Relaxed structures from a DFT study of an O vacancy near the interface of amorphous Al2O3 on amorphous InGa3Zn2O8

They can include metastable forms and reference structures, such as a clean host or a free molecule. Learned potentials proposed many of the starting structures, and made any amorphous part.

A periodic cell (Al52Ga30In10O157Zn20), relaxed in HSE06:
269
Lattice="11 0 0 0 11 0 0 0 25.3497" pbc="T T T"
Ga 8.393 3.946 0.222
O 7.897 9.367 0.212
O 0.308 9.919 0.279
In 2.546 3.905 0.386
Zn 7.578 0.315 0.715
Zn 3.597 0.701 0.693
O 5.628 7.209 0.655
Ga 5.563 5.254 0.926
Ga 9.611 9.094 0.925
Ga 3.466 7.343 0.996
O 3.708 5.474 1.098
O 8.97 5.501 1.131
O 5.803 3.191 1.189
O 1.546 7.732 1.183
In 0.003 6.205 1.256
O 8.991 2.862 1.594
O 0.356 1.008 1.746
O 2.981 2.326 1.673
Zn 10.943 2.896 1.667
O 3.299 10.128 1.744
Zn 1.452 9.716 1.903
O 8.996 10.551 2.137
O 6.296 0.355 2.186
O 9.887 7.809 2.324
O 0.745 4.495 2.352
Ga 6.053 2.099 2.607
O 3.958 7.824 2.749
O 5.996 5.531 2.763
Zn 8.316 6.412 2.763
Ga 10.295 0.401 3.141
O 7.259 8.008 3.082
Zn 8.698 3.657 3.29
Ga 5.631 7.298 3.335
Ga 2.83 2.035 3.455
Ga 3.861 9.895 3.459
In 7.295 10.012 3.469
O 0.378 9.855 3.594
O 4.659 2.544 3.846
O 7.284 2.439 3.932
Zn 4.777 4.58 3.877
O 0.951 6.75 3.878
Ga 10.711 8.098 3.963
O 2.865 0.371 4.127
Ga 1.269 4.838 4.082
O 9.996 1.852 4.284
O 8.68 5.237 4.299
Zn 2.806 7.154 4.283
O 5.429 9.765 4.387
O 1.769 2.972 4.574
O 3.111 5.231 4.64
O 8.622 10.678 4.948
O 2.965 8.933 4.998
O 5.149 7.229 5.146
Zn 1.609 10.354 5.127
Ga 8.293 1.516 5.216
Ga 5.465 2.456 5.56
O 5.889 4.261 5.596
O 9.996 8.017 5.616
O 0.514 4.708 5.811
Zn 10.664 2.936 5.886
Ga 4.616 8.857 5.965
O 6.629 1.162 6.122
In 7.778 4.99 6.202
Zn 4.774 5.855 6.383
O 8.73 2.856 6.497
In 2.413 3.844 6.519
Zn 10.726 6.344 6.584
O 4.031 2.441 6.729
In 9.084 9.563 6.702
O 0.565 10.296 6.69
O 4.516 10.455 6.978
O 7.057 9.175 7.215
O 1.323 7.074 7.438
Ga 6.285 10.822 7.39
O 0.924 2.486 7.456
O 9.173 5.706 7.458
O 6.275 6.014 7.627
O 3.601 5.08 7.704
Zn 1.435 0.604 7.796
O 4.195 8.058 7.753
Ga 0.843 8.754 7.778
O 8.825 0.252 8.091
Ga 4.41 1.919 8.444
O 10.091 8.809 8.433
In 8.007 2.22 8.479
Ga 3.829 9.793 8.646
O 6.093 1.169 8.704
Zn 2.856 6.697 8.677
In 6.133 7.82 8.769
O 3.114 0.74 8.882
Ga 5.397 4.828 8.908
O 2.01 9.53 8.915
O 7.074 3.992 9.033
Ga 0.33 2.759 9.233
Zn 8.714 5.15 9.233
O 9.603 3.222 9.523
O 4.447 3.299 9.641
O 5.443 9.707 9.614
O 0.229 0.883 9.688
O 1.586 3.956 9.85
Ga 9.557 10.969 9.799
O 4.774 6.295 9.902
O 7.751 7.275 9.917
Ga 9.456 7.907 9.89
Zn 1.909 0.082 10.382
O 10.01 6.239 10.376
Zn 6.239 0.255 10.581
O 8.174 1.02 10.57
O 2.035 6.93 10.577
Ga 3.062 3.351 10.845
O 9.754 9.48 10.946
In 0.695 5.418 11.158
O 2.931 9.815 11.359
O 2.412 1.766 11.547
In 9.084 2.601 11.683
Ga 4.405 6.365 11.717
Zn 7.808 6.317 11.757
Ga 2.135 8.28 11.856
O 10.913 3.564 11.987
O 3.577 4.659 12.045
O 5.29 1.008 12.108
O 8.124 4.444 12.166
O 6.034 6.997 12.264
Zn 3.653 0.131 12.577
O 10.291 1.114 12.817
Ga 9.811 9.095 12.796
Ga 1.071 1.555 12.855
O 3.417 7.433 12.912
O 8.421 7.891 12.919
O 0.578 8.311 12.959
O 0.614 5.636 13.266
Ga 6.189 1.76 13.498
Ga 6.649 8.3 13.479
O 1.951 0.079 13.563
O 8.03 2.086 13.641
Al 0.026 4.061 13.706
O 5.976 3.577 13.779
Zn 4.153 4.172 13.8
O 6.569 10.105 13.812
Al 7.767 4.094 13.868
O 1.28 2.881 14.076
Al 0.674 7.045 14.252
O 9.707 10.044 14.363
Ga 9.432 0.967 14.576
O 9.511 4.065 14.61
Al 3.729 7.489 14.719
O 7.445 5.648 14.759
O 5.606 7.67 14.89
O 4.194 5.705 15.056
O 3.343 9.284 15.085
O 5.552 1.325 15.231
O 2.074 6.798 15.238
Al 1.997 10.469 15.195
O 10.268 7.282 15.251
Al 6.509 10.782 15.414
O 3.3 3.431 15.533
Al 5.873 5.962 15.721
Al 8.687 6.525 15.749
Al 9.938 9.002 15.816
O 8.119 0.334 15.948
O 10.541 1.933 15.872
Al 1.463 2.538 15.854
Al 2.566 5.145 15.889
O 2.273 0.967 16.064
O 0.843 4.301 16.116
O 0.634 9.656 16.073
Al 4.837 2.75 16.2
O 8.302 8.271 16.159
Al 9.857 3.607 16.396
O 5.834 4.218 16.59
O 5.8 9.701 16.596
Al 4.105 9.305 16.702
O 8.157 2.88 16.899
Al 6.682 8.098 16.941
O 8.965 5.243 16.971
O 4.097 7.625 17.07
Al 7.384 4.393 17.42
Al 8.083 1.237 17.469
O 2.634 5.321 17.637
O 2.945 10.179 17.605
O 4.364 1.971 17.68
O 1.611 2.551 17.816
Al 1.166 9.606 17.804
Al 2.749 1.017 17.905
O 10.378 3.494 18.22
Al 1.16 4.389 18.214
Al 2.912 6.974 18.155
O 6.631 0.679 18.331
O 1.478 7.957 18.278
O 10.307 9.112 18.289
O 9.478 0.863 18.493
O 0.995 0.205 18.62
Al 0.035 1.843 18.569
O 0.092 5.788 18.566
O 7.058 8.637 18.591
Al 9.47 5.097 19.041
O 7.651 4.594 19.137
Al 10.837 7.47 19.056
Al 5.196 1.577 19.21
O 9.065 6.902 19.427
Al 6.509 10.18 19.399
Al 9.611 10.331 19.389
O 3.494 0.897 19.669
O 3.51 6.807 19.797
Al 7.479 7.436 19.82
O 4.908 9.344 19.752
O 6.03 6.403 20.014
O 1.889 4.313 20.054
O 6.008 2.895 20.155
O 0.579 1.892 20.284
O 8.101 10.247 20.271
Al 6.293 4.68 20.441
Al 1.127 0.152 20.495
Al 4.915 7.737 20.55
O 5.811 0.467 20.634
O 2.235 9.722 20.63
O 9.927 4.665 20.727
O 0.358 7.458 20.747
Al 3.894 10.463 20.703
Al 3.019 5.466 20.814
O 10.572 10.347 20.831
Al 1.417 3.057 21.225
O 6.841 8.29 21.324
O 4.463 4.599 21.361
Al 6.667 1.826 21.472
Al 0.21 5.783 21.581
Al 1.871 8.132 21.568
O 3.797 8.213 21.891
Al 7.835 9.614 21.904
O 8.341 2.337 21.969
O 7.303 4.89 21.995
O 1.978 6.253 21.997
Al 8.963 4.177 22.134
O 2.812 2.456 22.218
O 1.158 0.406 22.292
O 0.591 3.999 22.429
O 4.039 10.942 22.501
Al 4.25 3.399 22.637
Al 10.793 10.197 22.627
O 7.219 0.07 22.85
O 9.946 6.018 22.818
O 9.275 9.071 22.76
O 5.728 2.436 22.853
Al 2.615 0.858 23.051
O 0.974 8.839 23.064
Al 6.704 5.763 23.421
O 5.134 6.379 23.396
Al 8.563 1.384 23.47
Al 4.33 7.879 23.503
Al 5.494 10.836 23.534
Al 9.395 7.469 23.56
O 10.066 0.505 23.879
O 9.338 3.738 23.926
O 7.713 7.106 24.016
O 5.578 9.118 23.988
Al 0.101 4.003 24.075
O 4.129 3.48 24.402
O 2.179 0.599 24.702
O 3.018 8.053 24.651
Al 5.78 2.588 24.769
O 6.728 4.591 24.817
Al 1.17 8.408 24.801
O 5.189 0.854 24.923
O 7.594 1.895 24.861
O 0.987 5.175 25.029
O 10.385 7.722 25.006
Al 6.71 8.192 25.025
O 0.578 2.627 25.082
Al 0.469 0.783 25.23

A periodic cell (Al52Ga30In10O157Zn20), relaxed in HSE06:
269
Lattice="11 0 0 0 11 0 0 0 25.3497" pbc="T T T"
Ga 8.366 3.933 0.214
O 7.86 9.358 0.22
O 0.275 9.895 0.269
In 2.526 3.893 0.392
Zn 7.522 0.301 0.69
Zn 3.587 0.684 0.666
O 5.608 7.185 0.7
Ga 5.537 5.235 0.942
Ga 9.578 9.082 0.921
Ga 3.432 7.326 0.979
O 3.68 5.459 1.114
O 8.935 5.489 1.141
O 5.781 3.184 1.19
In 10.966 6.186 1.23
O 1.505 7.71 1.173
O 8.979 2.858 1.592
Zn 10.928 2.88 1.648
O 0.335 0.992 1.725
O 2.962 2.307 1.669
O 3.274 10.129 1.744
Zn 1.433 9.689 1.881
O 8.973 10.538 2.138
O 6.275 0.355 2.189
O 0.725 4.486 2.344
O 9.869 7.797 2.324
Ga 6.041 2.1 2.61
O 3.923 7.819 2.743
O 5.981 5.516 2.778
Zn 8.295 6.417 2.763
Ga 10.283 0.387 3.123
O 7.238 8.005 3.096
Zn 8.679 3.677 3.268
Ga 5.604 7.293 3.31
Ga 2.819 2.027 3.453
Ga 3.841 9.891 3.455
In 7.28 10.01 3.467
O 0.368 9.843 3.586
O 7.278 2.449 3.932
O 4.648 2.546 3.854
Zn 4.766 4.582 3.9
O 0.942 6.739 3.896
Ga 10.702 8.087 3.958
O 2.859 0.368 4.139
Ga 1.253 4.829 4.076
O 10.002 1.83 4.282
O 8.685 5.242 4.299
Zn 2.798 7.144 4.288
O 5.411 9.762 4.385
O 1.755 2.965 4.573
O 3.096 5.218 4.66
O 2.948 8.926 5.008
O 8.607 10.674 4.952
O 5.125 7.222 5.138
Zn 1.588 10.344 5.115
Ga 8.299 1.52 5.204
Ga 5.47 2.461 5.56
O 5.898 4.265 5.615
O 10.025 8.031 5.634
O 0.517 4.705 5.819
Zn 10.696 2.913 5.865
Ga 4.602 8.853 5.958
O 6.635 1.167 6.115
In 7.801 4.98 6.2
Zn 4.799 5.867 6.408
O 8.747 2.858 6.491
In 2.431 3.869 6.515
Zn 10.743 6.345 6.587
O 4.04 2.451 6.739
In 9.109 9.58 6.706
O 0.582 10.304 6.707
O 4.53 10.444 6.982
O 7.09 9.184 7.236
Ga 6.298 10.824 7.373
O 0.954 2.487 7.456
O 9.179 5.726 7.462
O 1.313 7.074 7.495
O 6.303 6.016 7.649
O 3.618 5.095 7.728
Zn 1.49 0.614 7.781
O 4.216 8.05 7.768
Ga 0.852 8.768 7.798
O 8.865 0.269 8.088
Ga 4.437 1.928 8.449
In 8.039 2.22 8.477
O 10.106 8.866 8.484
O 6.119 1.169 8.697
Zn 2.875 6.707 8.697
Ga 3.859 9.786 8.656
In 6.172 7.829 8.774
O 3.148 0.741 8.889
Ga 5.442 4.838 8.938
O 2.041 9.527 8.926
O 7.116 3.993 9.059
Ga 0.368 2.755 9.23
Zn 8.773 5.136 9.232
O 9.641 3.221 9.528
O 5.469 9.701 9.628
O 0.262 0.885 9.706
O 4.484 3.308 9.652
Ga 9.601 10.946 9.791
O 1.612 3.967 9.852
Ga 9.489 7.923 9.929
O 4.849 6.304 9.954
O 7.776 7.313 9.967
Zn 1.935 0.063 10.379
O 10.057 6.246 10.366
Zn 6.288 0.245 10.565
O 8.217 1.008 10.568
O 2.11 6.928 10.642
Ga 3.088 3.363 10.842
O 9.797 9.485 10.997
In 0.734 5.427 11.175
O 2.971 9.812 11.367
O 2.449 1.773 11.542
In 9.134 2.588 11.675
Zn 7.846 6.314 11.753
Ga 4.444 6.376 11.759
Ga 2.2 8.286 11.921
O 10.969 3.55 11.994
O 5.332 1.022 12.077
O 3.583 4.674 12.054
O 8.208 4.453 12.165
O 6.083 6.931 12.391
Zn 3.693 0.154 12.553
O 10.319 1.102 12.839
Ga 1.099 1.564 12.84
Ga 9.864 9.102 12.853
O 3.503 7.463 12.984
O 8.502 7.855 12.958
O 0.634 8.321 13.014
O 0.612 5.65 13.291
Ga 6.21 1.833 13.435
O 1.993 0.091 13.544
Ga 6.745 8.259 13.533
O 8.052 2.097 13.627
O 6.019 3.641 13.713
Al 0.065 4.056 13.71
Zn 4.175 4.179 13.793
O 6.585 10.056 13.789
Al 7.828 4.09 13.853
O 1.31 2.871 14.081
Al 0.705 7.051 14.297
O 9.737 10.027 14.436
Ga 9.466 0.944 14.588
O 9.554 4.024 14.613
O 7.508 5.613 14.811
Al 3.767 7.498 14.822
O 5.551 1.355 15.149
O 4.253 5.716 15.059
O 5.777 7.646 15.069
O 3.395 9.301 15.095
Al 2.043 10.483 15.171
O 2.116 6.778 15.259
Al 6.51 10.831 15.342
O 10.338 7.282 15.352
O 3.336 3.438 15.513
Al 5.92 5.852 15.722
Al 8.761 6.51 15.771
O 8.107 0.358 15.921
O 10.58 1.904 15.892
Al 1.495 2.523 15.852
Al 2.597 5.132 15.894
Al 9.982 9.004 15.948
O 0.711 9.662 16.047
O 2.336 0.973 16.054
O 0.891 4.284 16.12
O 8.291 8.241 16.105
Al 4.838 2.709 16.181
Al 9.9 3.567 16.396
O 5.866 4.154 16.537
O 5.783 9.794 16.538
Al 4.115 9.362 16.733
Al 6.616 8.184 16.751
O 9.038 5.178 16.946
O 8.183 2.846 16.95
O 4.111 7.652 17.011
Al 7.409 4.366 17.368
Al 8.069 1.191 17.483
O 2.717 5.318 17.634
O 2.957 10.205 17.633
O 4.406 1.952 17.672
O 1.639 2.538 17.813
Al 1.21 9.627 17.778
Al 2.778 1.032 17.925
O 10.284 9.115 18.111
O 10.398 3.466 18.219
Al 1.266 4.351 18.234
Al 2.96 6.988 18.161
O 1.498 7.964 18.237
O 6.637 0.609 18.333
O 9.467 0.815 18.492
O 6.922 8.506 18.474
O 0.987 0.204 18.602
Al 0.028 1.809 18.558
O 0.211 5.746 18.562
Al 9.573 5.072 18.95
Al 7.352 6.822 18.939
Al 10.852 7.442 18.952
O 7.582 4.815 19.063
O 9.095 6.871 19.093
Al 5.239 1.549 19.214
Al 9.565 10.247 19.346
Al 6.472 10.058 19.393
O 4.815 9.36 19.646
O 3.507 0.928 19.669
O 3.557 6.817 19.791
O 1.948 4.266 20.038
O 6.068 2.916 20.124
O 6.051 6.442 20.094
O 8.065 10.065 20.212
O 0.562 1.889 20.271
Al 1.075 0.146 20.487
Al 6.213 4.703 20.528
O 5.83 0.468 20.624
Al 5 7.838 20.636
O 2.191 9.739 20.591
O 9.867 4.708 20.673
O 0.287 7.491 20.671
Al 3.864 10.461 20.676
Al 3.018 5.49 20.796
O 10.531 10.319 20.782
Al 1.396 3.056 21.219
O 4.446 4.591 21.372
Al 6.67 1.826 21.477
Al 0.14 5.825 21.528
Al 1.823 8.144 21.53
O 6.343 8.602 21.596
O 1.899 6.25 21.922
O 3.684 8.221 21.883
Al 7.705 9.576 21.882
O 8.342 2.351 21.975
O 7.267 4.879 22.026
Al 8.956 4.223 22.141
O 2.763 2.451 22.239
O 1.099 0.383 22.282
O 0.506 3.994 22.384
O 4.006 10.942 22.475
Al 4.213 3.381 22.646
Al 10.716 10.169 22.594
O 9.186 9.056 22.717
O 7.202 0.099 22.846
O 5.707 2.453 22.835
O 9.873 6.036 22.761
Al 2.568 0.827 23.034
O 0.9 8.814 23.034
Al 6.649 5.771 23.435
O 5.082 6.402 23.412
Al 8.527 1.359 23.458
Al 9.329 7.473 23.541
Al 4.292 7.921 23.479
Al 5.468 10.812 23.508
O 10.027 0.476 23.87
O 9.322 3.78 23.935
O 7.657 7.112 24.025
Al 0.088 3.974 24.055
O 5.463 9.152 24.134
O 4.105 3.478 24.405
O 2.962 8.025 24.634
O 2.153 0.562 24.689
Al 5.765 2.592 24.757
O 6.691 4.587 24.821
Al 1.126 8.386 24.775
O 5.176 0.862 24.895
O 7.582 1.909 24.859
O 0.967 5.151 25.008
O 10.337 7.704 24.986
Al 6.65 8.191 25.048
O 0.561 2.598 25.057
Al 0.44 0.754 25.21
